Relaxed structures: P42/nmc Zn3P2(100) on P-43m Cu3NbS4(110)

1 cell of Zn3P2(100) on 2 of Cu3NbS4(110), with [010] along [1-10]; the film is strained by −3.6% and −3.6% in the plane and +2.8% along its normal. The learned potential PET-MAD placed the film on the substrate, for up to three pairs of terminations. DFT then relaxed up to 6 Å on each side of the interface, with the rest of the substrate held and the rest of the film rigid, and the same atoms of each slab alone.

The strained slab of P42/nmc Zn3P2(100) alone (48 P and 72 Zn atoms), relaxed in r2SCAN+rVV10:
120
Lattice="0 7.7043 0 -10.8955 0 0 0 0 38.4" pbc="T T F"
P -4.426 2.048 7.688
P -9.559 2.107 7.743
P -9.605 5.948 7.667
P -3.719 5.953 7.716
Zn -10.56 0.179 8.19
Zn -10.569 4.026 8.217
Zn -2.841 0.433 8.324
Zn -5.152 4.313 8.406
Zn -5.337 7.356 8.485
Zn -2.701 3.181 8.602
Zn -7.987 5.916 9.254
Zn -7.966 2.114 9.36
P -1.325 0.223 10.036
Zn -5.245 2.011 9.987
P -6.803 4.048 10.009
Zn -2.829 5.881 9.976
Zn -10.791 5.979 10.025
P -6.906 0.136 10.064
Zn -10.681 2.069 10.102
P -1.271 3.966 10.129
P -4.126 2.058 12.028
P -9.566 5.88 12.021
P -4.004 5.938 12.019
Zn -8.389 0.095 12.121
Zn -2.506 0.372 12.093
P -9.513 2.056 12.101
Zn -2.542 3.765 12.116
Zn -8.328 3.989 12.066
Zn -5.569 4.22 12.076
Zn -5.604 7.615 12.094
Zn -0.177 2.065 13.827
Zn -0.066 5.891 13.838
P -1.367 0.1 14.138
P -6.836 0.169 14.096
Zn -5.207 2.062 14.098
P -6.801 3.974 14.087
P -1.41 4.002 14.148
Zn -3.002 5.916 14.138
Zn -8.143 2.082 14.393
Zn -8.031 5.911 14.409
Zn -10.761 0.155 16.172
Zn -2.623 0.322 16.164
P -4.158 2.045 16.175
P -9.629 2.122 16.171
Zn -2.65 3.792 16.177
Zn -10.799 4.067 16.175
Zn -5.656 4.154 16.166
P -4.133 5.912 16.17
P -9.532 5.951 16.173
Zn -5.703 7.63 16.175
Zn -8.145 2.087 17.95
Zn -8.035 5.918 17.94
P -1.372 0.101 18.197
P -6.798 3.978 18.247
P -1.409 4.003 18.204
Zn -3.005 5.918 18.202
P -6.837 0.175 18.251
Zn -5.206 2.063 18.252
Zn -0.179 2.062 18.511
Zn -0.067 5.895 18.504
Zn -8.344 0.112 20.281
Zn -2.503 0.346 20.276
P -9.573 2.018 20.277
P -4.073 2.062 20.283
Zn -2.554 3.822 20.283
Zn -8.306 3.901 20.276
Zn -5.56 4.188 20.275
P -9.472 5.848 20.279
P -4.048 5.932 20.279
Zn -5.588 7.654 20.281
Zn -0.177 2.065 22.042
Zn -0.066 5.891 22.054
P -6.836 0.169 22.311
Zn -5.207 2.062 22.313
P -6.801 3.974 22.302
P -1.367 0.1 22.353
P -1.41 4.002 22.364
Zn -3.002 5.916 22.354
Zn -8.143 2.082 22.609
Zn -8.031 5.911 22.624
Zn -10.761 0.155 24.388
Zn -2.623 0.322 24.379
P -4.158 2.045 24.39
P -9.629 2.122 24.386
Zn -2.65 3.792 24.392
Zn -10.799 4.067 24.391
Zn -5.656 4.154 24.381
P -4.133 5.912 24.386
P -9.532 5.951 24.388
Zn -5.703 7.63 24.39
Zn -8.151 2.09 26.118
Zn -8.003 5.921 26.152
P -1.381 0.049 26.393
P -6.837 0.213 26.45
P -6.808 3.947 26.445
P -1.401 4.084 26.402
Zn -5.155 2.054 26.473
Zn -3.096 5.932 26.495
Zn -10.849 5.915 26.649
Zn -0.309 2.072 26.683
Zn -8.336 0.266 28.405
P -3.905 2.069 28.447
Zn -8.307 3.859 28.397
Zn -5.581 0.057 28.468
Zn -5.554 4.09 28.462
P -9.332 5.908 28.488
Zn -2.34 0.294 28.563
P -9.793 2.072 28.563
Zn -2.366 3.87 28.579
P -4.208 5.937 28.555
Zn -0.134 5.926 30.011
Zn -0.692 2.089 30.201
Zn -7.429 5.92 30.168
Zn -5.268 2.06 30.297
Zn -8.269 2.074 30.351
Zn -2.907 5.946 30.48
P -6.809 0.318 30.622
P -6.793 3.818 30.61
P -1.398 0.006 30.69
P -1.418 4.16 30.703
